Relaxed structures from a DFT study of SiO adsorbed on Ru(0001) precovered with 15.7 Si per nm²

They can include metastable forms and reference structures, such as a clean host or a free molecule. Learned potentials proposed many of the starting structures, and made any amorphous part.

A slab (ORu64Si17), relaxed in rev-vdW-DF2 with the first 32 atoms held:
82
Lattice="10.8425 0 0 -5.4212 9.3898 0 0 0 22.5" pbc="T T F"
Ru 0 1.565 6
Ru 2.711 1.565 6
Ru 5.421 1.565 6
Ru 8.132 1.565 6
Ru -1.355 3.912 6
Ru 1.355 3.912 6
Ru 4.066 3.912 6
Ru 6.777 3.912 6
Ru -2.711 6.26 6
Ru 0 6.26 6
Ru 2.711 6.26 6
Ru 5.421 6.26 6
Ru -4.066 8.607 6
Ru -1.355 8.607 6
Ru 1.355 8.607 6
Ru 4.066 8.607 6
Ru 1.355 0.783 8.138
Ru 4.066 0.783 8.138
Ru 6.777 0.783 8.138
Ru 9.487 0.783 8.138
Ru 0 3.13 8.138
Ru 2.711 3.13 8.138
Ru 5.421 3.13 8.138
Ru 8.132 3.13 8.138
Ru -1.355 5.477 8.138
Ru 1.355 5.477 8.138
Ru 4.066 5.477 8.138
Ru 6.777 5.477 8.138
Ru -2.711 7.825 8.138
Ru 0 7.825 8.138
Ru 2.711 7.825 8.138
Ru 5.421 7.825 8.138
Ru 2.705 1.551 10.246
Ru 5.418 1.557 10.244
Ru 1.354 3.905 10.245
Ru 4.074 3.913 10.244
Ru 6.786 3.907 10.234
Ru -2.705 6.267 10.244
Ru 0.005 6.252 10.237
Ru 2.72 6.254 10.235
Ru 5.425 6.252 10.244
Ru -4.057 8.619 10.246
Ru -1.347 8.602 10.245
Ru 1.365 8.607 10.237
Ru 4.072 8.613 10.245
Ru 8.144 1.548 10.262
Ru -0.006 1.569 10.261
Ru -1.335 3.91 10.262
Ru 1.339 0.792 12.39
Ru 4.067 0.776 12.414
Ru 6.764 0.782 12.403
Ru 2.725 3.139 12.378
Ru 5.426 3.13 12.374
Ru 8.124 3.135 12.362
Ru -1.361 5.488 12.403
Ru 1.364 5.486 12.377
Ru 4.078 5.471 12.418
Ru 6.779 5.473 12.374
Ru -2.705 7.827 12.414
Ru 0.015 7.816 12.386
Ru 2.708 7.813 12.377
Ru 5.42 7.808 12.378
Ru 9.485 0.784 12.494
Ru -0.002 3.131 12.494
Si 2.701 1.594 14.281
Si -4.096 8.601 14.28
Si 5.292 1.595 14.424
Si 7.856 1.582 14.44
Si 4.127 3.914 14.417
Si 6.787 3.906 14.36
Si 1.451 3.986 14.37
Si -1.508 4.143 14.441
Si 0.051 6.238 14.404
Si 5.45 6.207 14.418
Si 2.713 6.258 14.422
Si -2.802 6.357 14.424
Si -1.228 8.534 14.402
Si 4.051 8.488 14.37
Si 1.4 8.575 14.404
Si -0.614 1.92 14.514
O 0.097 1.508 15.939
Si 1.544 0.667 16.302

A slab (ORu64Si17), relaxed in rev-vdW-DF2 with the first 32 atoms held:
82
Lattice="10.8425 0 0 -5.4212 9.3898 0 0 0 22.5" pbc="T T F"
Ru 0 1.565 6
Ru 2.711 1.565 6
Ru 5.421 1.565 6
Ru 8.132 1.565 6
Ru -1.355 3.912 6
Ru 1.355 3.912 6
Ru 4.066 3.912 6
Ru 6.777 3.912 6
Ru -2.711 6.26 6
Ru 0 6.26 6
Ru 2.711 6.26 6
Ru 5.421 6.26 6
Ru -4.066 8.607 6
Ru -1.355 8.607 6
Ru 1.355 8.607 6
Ru 4.066 8.607 6
Ru 1.355 0.783 8.138
Ru 4.066 0.783 8.138
Ru 6.777 0.783 8.138
Ru 9.487 0.783 8.138
Ru 0 3.13 8.138
Ru 2.711 3.13 8.138
Ru 5.421 3.13 8.138
Ru 8.132 3.13 8.138
Ru -1.355 5.477 8.138
Ru 1.355 5.477 8.138
Ru 4.066 5.477 8.138
Ru 6.777 5.477 8.138
Ru -2.711 7.825 8.138
Ru 0 7.825 8.138
Ru 2.711 7.825 8.138
Ru 5.421 7.825 8.138
Ru 0.009 1.561 10.229
Ru 2.715 1.561 10.231
Ru 5.43 1.564 10.241
Ru 8.13 1.564 10.24
Ru -1.353 3.913 10.245
Ru 4.074 3.912 10.243
Ru 6.783 3.911 10.245
Ru 5.426 6.248 10.244
Ru -2.704 6.25 10.25
Ru -4.06 8.606 10.231
Ru 4.072 8.603 10.233
Ru 1.364 3.924 10.251
Ru 0.008 6.256 10.27
Ru 2.705 6.256 10.258
Ru -1.335 8.6 10.252
Ru 1.356 8.595 10.254
Ru 1.356 0.783 12.387
Ru 4.059 0.791 12.374
Ru 6.777 0.79 12.403
Ru 9.499 0.789 12.358
Ru -0.001 3.108 12.357
Ru 2.71 3.113 12.375
Ru 5.417 3.125 12.408
Ru 8.134 3.117 12.412
Ru -1.391 5.455 12.424
Ru 4.07 5.477 12.414
Ru 6.77 5.486 12.426
Ru -2.724 7.835 12.36
Ru 2.74 7.847 12.387
Ru 5.433 7.834 12.369
Ru 1.353 5.466 12.508
Ru -0.004 7.835 12.503
Si -0.124 6.196 14.289
Si 2.8 6.297 14.33
Si 1.441 8.678 14.338
Si 2.703 1.548 14.418
Si 0.026 1.551 14.407
Si 5.404 1.585 14.42
Si 8.177 1.553 14.411
Si -1.345 3.788 14.408
Si 1.377 3.821 14.379
Si 4.067 3.859 14.411
Si 6.785 3.895 14.418
Si -2.789 6.315 14.411
Si 5.435 6.293 14.414
Si -4.05 8.618 14.405
Si -1.395 8.671 14.385
Si 4.161 8.664 14.37
O 0.18 6.359 15.914
Si 1.626 7.194 16.356

A slab (ORu64Si17), relaxed in rev-vdW-DF2 with the first 32 atoms held:
82
Lattice="10.8425 0 0 -5.4212 9.3898 0 0 0 22.5" pbc="T T F"
Ru 0 1.565 6
Ru 2.711 1.565 6
Ru 5.421 1.565 6
Ru 8.132 1.565 6
Ru -1.355 3.912 6
Ru 1.355 3.912 6
Ru 4.066 3.912 6
Ru 6.777 3.912 6
Ru -2.711 6.26 6
Ru 0 6.26 6
Ru 2.711 6.26 6
Ru 5.421 6.26 6
Ru -4.066 8.607 6
Ru -1.355 8.607 6
Ru 1.355 8.607 6
Ru 4.066 8.607 6
Ru 1.355 0.783 8.138
Ru 4.066 0.783 8.138
Ru 6.777 0.783 8.138
Ru 9.487 0.783 8.138
Ru 0 3.13 8.138
Ru 2.711 3.13 8.138
Ru 5.421 3.13 8.138
Ru 8.132 3.13 8.138
Ru -1.355 5.477 8.138
Ru 1.355 5.477 8.138
Ru 4.066 5.477 8.138
Ru 6.777 5.477 8.138
Ru -2.711 7.825 8.138
Ru 0 7.825 8.138
Ru 2.711 7.825 8.138
Ru 5.421 7.825 8.138
Ru 2.712 1.557 10.235
Ru 5.43 1.558 10.234
Ru 1.355 3.912 10.247
Ru 4.073 3.916 10.232
Ru 6.787 3.91 10.246
Ru -4.06 8.611 10.241
Ru -1.35 8.606 10.236
Ru 1.362 8.611 10.235
Ru 4.073 8.597 10.226
Ru 0.011 1.57 10.253
Ru 8.133 1.571 10.25
Ru -1.348 3.919 10.264
Ru -2.694 6.244 10.26
Ru -0.006 6.244 10.257
Ru 2.712 6.249 10.25
Ru 5.43 6.251 10.251
Ru 9.484 0.757 12.343
Ru 1.351 0.777 12.431
Ru 4.068 0.788 12.383
Ru 6.779 0.775 12.413
Ru 2.728 3.128 12.37
Ru 5.409 3.125 12.369
Ru 8.102 3.112 12.448
Ru 1.367 5.485 12.417
Ru 4.064 5.487 12.414
Ru 6.761 5.479 12.414
Ru -2.714 7.839 12.383
Ru 0.007 7.843 12.374
Ru 2.715 7.829 12.363
Ru 5.417 7.828 12.372
Ru 0.026 3.113 12.45
Ru -1.355 5.488 12.514
Si -1.353 3.771 14.26
Si -2.803 6.385 14.344
Si 0.101 6.415 14.349
Si -0.046 1.472 14.404
Si 5.416 1.544 14.418
Si 8.168 1.479 14.404
Si 2.749 1.564 14.412
Si 6.645 3.841 14.401
Si 1.504 3.855 14.387
Si 4.081 3.93 14.404
Si 2.72 6.279 14.419
Si 5.42 6.28 14.416
Si -4.09 8.626 14.421
Si 1.415 8.629 14.422
Si 4.07 8.559 14.389
Si -1.339 8.677 14.372
O -1.34 4.155 15.865
Si -1.352 5.83 16.314
